Relaxed structures: F-43m GaSb(110) on Pbcn AlTaO4(010)

3 cells of GaSb(110) on 4 of AlTaO4(010), with [1-10] along [100]; the film is strained by +3.6% and +3.3% in the plane and −1.8% along its normal. The learned potential PET-MAD placed the film on the substrate, for up to three pairs of terminations. DFT then relaxed up to 6 Å on each side of the interface, with the rest of the substrate held and the rest of the film rigid, and the same atoms of each slab alone.

The interface (32 Al, 33 Ga, 128 O, 33 Sb and 32 Ta atoms), relaxed in r2SCAN+rVV10:
258
Lattice="4.4625 0 0 0 18.9951 0 0 0 60.48" pbc="T T F"
O 3.284 2.503 7.768
O 1.181 4.622 7.767
O 3.284 7.251 7.768
O 1.181 9.371 7.767
O 3.284 12 7.768
O 1.181 14.12 7.767
O 3.284 16.749 7.768
O 1.181 18.869 7.767
Al 0 1.188 8.129
Al 0 5.936 8.129
Al 0 10.685 8.129
Al 0 15.434 8.129
Ta 2.231 3.562 8.949
Ta 2.231 8.311 8.949
Ta 2.231 13.06 8.949
Ta 2.231 17.809 8.949
O 3.498 0.291 9.309
O 0.965 2.085 9.308
O 3.498 5.04 9.309
O 0.965 6.834 9.308
O 3.498 9.789 9.309
O 0.965 11.583 9.308
O 3.498 14.537 9.309
O 0.965 16.332 9.308
O 3.224 2.721 10.687
O 1.238 4.404 10.688
O 3.224 7.47 10.687
O 1.238 9.152 10.688
O 3.224 12.219 10.687
O 1.238 13.901 10.688
O 3.224 16.968 10.687
O 1.238 18.65 10.688
Ta 4.462 1.187 10.989
Ta 4.462 5.936 10.989
Ta 4.462 10.685 10.989
Ta 4.462 15.434 10.989
Al 2.231 3.561 12.055
Al 2.231 8.31 12.055
Al 2.231 13.059 12.055
Al 2.231 17.808 12.055
O 3.275 0.355 12.195
O 1.19 2.018 12.194
O 3.275 5.104 12.195
O 1.19 6.766 12.194
O 3.275 9.853 12.195
O 1.19 11.515 12.194
O 3.275 14.602 12.195
O 1.19 16.264 12.194
O 3.27 2.737 13.473
O 1.193 4.386 13.473
O 3.27 7.486 13.473
O 1.193 9.134 13.473
O 3.27 12.235 13.473
O 1.193 13.883 13.473
O 3.27 16.984 13.473
O 1.193 18.632 13.473
Al 2.231 1.187 13.56
Al 2.231 5.936 13.56
Al 2.231 10.685 13.56
Al 2.231 15.434 13.56
Ta 0 3.562 14.724
Ta 0 8.31 14.724
Ta 0 13.059 14.724
Ta 0 17.808 14.724
O 3.242 0.387 14.938
O 1.221 1.987 14.938
O 3.242 5.136 14.938
O 1.221 6.736 14.938
O 3.242 9.885 14.938
O 1.221 11.485 14.938
O 3.242 14.634 14.938
O 1.221 16.233 14.938
O 3.452 2.762 16.352
O 1.01 4.362 16.352
O 3.452 7.51 16.352
O 1.01 9.11 16.352
O 3.452 12.259 16.352
O 1.01 13.859 16.352
O 3.452 17.008 16.352
O 1.01 18.608 16.352
Ta 2.231 1.187 16.565
Ta 2.231 5.936 16.565
Ta 2.231 10.685 16.565
Ta 2.231 15.434 16.565
Al 0 3.562 17.729
Al 0 8.31 17.729
Al 0 13.059 17.729
Al 0 17.808 17.729
O 3.424 0.363 17.817
O 1.039 2.011 17.817
O 3.424 5.112 17.817
O 1.039 6.76 17.817
O 3.424 9.861 17.817
O 1.039 11.509 17.817
O 3.424 14.609 17.817
O 1.039 16.258 17.817
O 3.424 2.737 19.102
O 1.039 4.386 19.102
O 3.424 7.486 19.102
O 1.039 9.134 19.102
O 3.424 12.235 19.102
O 1.039 13.883 19.102
O 3.424 16.984 19.102
O 1.039 18.632 19.102
Al 0 1.187 19.19
Al 0 5.936 19.19
Al 0 10.685 19.19
Al 0 15.434 19.19
Ta 2.231 3.562 20.354
Ta 2.231 8.31 20.354
Ta 2.231 13.059 20.354
Ta 2.231 17.808 20.354
O 3.452 0.387 20.567
O 1.01 1.987 20.567
O 3.452 5.136 20.567
O 1.01 6.736 20.567
O 3.452 9.885 20.567
O 1.01 11.485 20.567
O 3.452 14.634 20.567
O 1.01 16.233 20.567
O 3.242 2.762 21.981
O 1.221 4.362 21.981
O 3.242 7.51 21.981
O 1.221 9.11 21.981
O 3.242 12.259 21.981
O 1.221 13.859 21.981
O 3.242 17.008 21.981
O 1.221 18.608 21.981
Ta 0 1.187 22.195
Ta 0 5.936 22.195
Ta 0 10.685 22.195
Ta 0 15.434 22.195
O 3.27 0.363 23.446
O 1.193 2.011 23.446
Al 2.231 3.562 23.359
O 3.27 5.112 23.446
O 1.193 6.76 23.446
Al 2.231 8.31 23.359
O 3.27 9.861 23.446
O 1.193 11.509 23.446
Al 2.231 13.059 23.359
O 3.27 14.609 23.446
O 1.193 16.258 23.446
Al 2.231 17.808 23.359
O 3.259 2.731 24.738
O 1.173 4.381 24.72
O 3.268 7.467 24.688
O 1.207 9.154 24.685
O 3.293 12.244 24.728
O 1.194 13.89 24.747
Al 2.222 5.926 24.818
Al 2.244 10.706 24.83
O 3.274 16.99 24.765
O 1.176 18.627 24.764
Al 2.224 1.178 24.862
Al 2.237 15.431 24.87
Ta 0.013 8.313 25.87
Ta 4.432 3.589 25.961
Ta 0.031 13.027 25.985
Ta 4.446 17.818 26.018
O 1.223 2.03 26.231
O 3.199 5.12 26.189
O 1.226 6.762 26.157
O 3.269 9.856 26.153
O 1.265 11.512 26.193
O 3.233 14.603 26.243
O 3.209 0.368 26.254
O 1.237 16.252 26.263
O 3.528 7.438 27.547
O 1.013 9.158 27.503
O 0.906 4.507 27.584
O 3.537 12.158 27.635
O 3.509 2.724 27.654
O 0.927 13.905 27.698
O 3.498 16.954 27.712
O 0.914 18.728 27.691
Ta 2.164 1.287 27.925
Ta 2.195 6.001 27.86
Ta 2.347 10.591 27.898
Ta 2.232 15.4 27.921
Al 0.048 8.332 28.731
Al 0.014 3.685 28.901
O 3.154 4.932 29.029
O 1.244 11.552 28.978
Al 0.045 12.926 28.95
O 1.17 16.368 29.046
Al 0.02 17.817 28.97
O 1.151 2.282 29.14
O 1.227 7.07 29.134
O 3.348 9.576 29.171
O 3.168 0.287 29.264
O 3.182 14.314 29.341
Ga 2.673 13.939 31.218
Ga 2.856 0.612 31.297
Sb 0.536 5.215 31.324
Sb 0.602 18.283 31.532
Ga 2.751 6.6 31.718
Sb 0.417 12.584 31.668
Sb 2.731 8.818 33.196
Ga 0.503 10.394 33.213
Sb 2.712 2.462 33.329
Sb 2.743 15.357 33.45
Ga 0.473 3.929 33.584
Ga 0.521 16.769 33.639
Sb 0.508 11.948 35.439
Ga 2.74 13.525 35.437
Ga 2.715 0.907 35.492
Sb 0.494 5.704 35.538
Ga 2.727 7.262 35.451
Sb 0.485 18.429 35.633
Sb 2.723 2.509 37.619
Ga 0.492 4.054 37.619
Sb 2.723 8.841 37.619
Ga 0.492 10.386 37.619
Sb 2.723 15.173 37.619
Ga 0.492 16.718 37.619
Ga 2.724 0.889 39.741
Sb 0.492 5.675 39.741
Ga 2.724 7.22 39.741
Sb 0.492 12.007 39.741
Ga 2.724 13.552 39.741
Sb 0.492 18.339 39.741
Sb 2.723 2.509 41.863
Ga 0.492 4.054 41.863
Sb 2.723 8.841 41.863
Ga 0.492 10.386 41.863
Sb 2.723 15.173 41.863
Ga 0.492 16.718 41.863
Ga 2.724 0.889 43.985
Sb 0.492 5.675 43.985
Ga 2.724 7.22 43.985
Sb 0.492 12.007 43.985
Ga 2.724 13.552 43.985
Sb 0.492 18.339 43.985
Sb 2.723 2.509 46.107
Ga 0.492 4.054 46.107
Sb 2.723 8.841 46.107
Ga 0.492 10.386 46.107
Sb 2.723 15.173 46.107
Ga 0.492 16.718 46.107
Ga 2.728 0.882 48.228
Sb 0.495 5.66 48.238
Ga 2.728 7.214 48.228
Sb 0.495 11.992 48.238
Ga 2.728 13.546 48.228
Sb 0.495 18.324 48.238
Sb 2.727 2.544 50.338
Sb 2.727 8.875 50.338
Sb 2.727 15.207 50.338
Ga 0.498 4.082 50.422
Ga 0.498 10.414 50.422
Ga 0.498 16.746 50.422
Ga 2.72 0.449 51.936
Ga 2.72 6.78 51.936
Ga 2.72 13.112 51.936
Sb 0.488 5.508 52.682
Sb 0.488 11.84 52.682
Sb 0.488 18.172 52.682

The strained slab of F-43m GaSb(110) alone (33 Ga and 33 Sb atoms), relaxed in r2SCAN+rVV10:
66
Lattice="4.4625 0 0 0 18.9951 0 0 0 35.84" pbc="T T F"
Sb 0.522 5.504 7.101
Sb 0.522 11.834 7.101
Sb 0.522 18.166 7.104
Ga 2.753 0.443 7.849
Ga 2.753 6.777 7.846
Ga 2.754 13.107 7.847
Sb 2.76 2.54 9.446
Ga 0.532 4.079 9.362
Sb 2.761 8.871 9.445
Ga 0.532 10.41 9.361
Sb 2.761 15.202 9.445
Ga 0.532 16.741 9.364
Sb 0.529 5.657 11.546
Sb 0.529 11.988 11.545
Sb 0.528 18.321 11.546
Ga 2.761 0.878 11.556
Ga 2.761 7.21 11.555
Ga 2.762 13.541 11.556
Sb 2.757 2.505 13.676
Ga 0.526 4.05 13.676
Sb 2.757 8.837 13.676
Ga 0.526 10.382 13.676
Sb 2.757 15.168 13.676
Ga 0.526 16.713 13.676
Ga 2.757 0.884 15.798
Sb 0.526 5.671 15.798
Ga 2.757 7.216 15.798
Sb 0.526 12.002 15.798
Ga 2.757 13.548 15.798
Sb 0.526 18.334 15.798
Sb 2.757 2.505 17.92
Ga 0.526 4.05 17.92
Sb 2.757 8.837 17.92
Ga 0.526 10.382 17.92
Sb 2.757 15.168 17.92
Ga 0.526 16.713 17.92
Ga 2.757 0.884 20.042
Sb 0.526 5.671 20.042
Ga 2.757 7.216 20.042
Sb 0.526 12.002 20.042
Ga 2.757 13.548 20.042
Sb 0.526 18.334 20.042
Sb 2.757 2.505 22.164
Ga 0.526 4.05 22.164
Sb 2.757 8.837 22.164
Ga 0.526 10.382 22.164
Sb 2.757 15.168 22.164
Ga 0.526 16.713 22.164
Ga 2.761 0.878 24.285
Sb 0.528 5.656 24.295
Ga 2.761 7.21 24.285
Sb 0.528 11.988 24.295
Ga 2.761 13.541 24.285
Sb 0.528 18.319 24.295
Sb 2.761 2.539 26.396
Sb 2.761 8.871 26.396
Sb 2.761 15.203 26.396
Ga 0.532 4.078 26.479
Ga 0.532 10.41 26.479
Ga 0.532 16.741 26.479
Ga 2.753 0.444 27.993
Ga 2.753 6.776 27.993
Ga 2.753 13.107 27.993
Sb 0.522 5.504 28.739
Sb 0.522 11.835 28.739
Sb 0.522 18.167 28.739
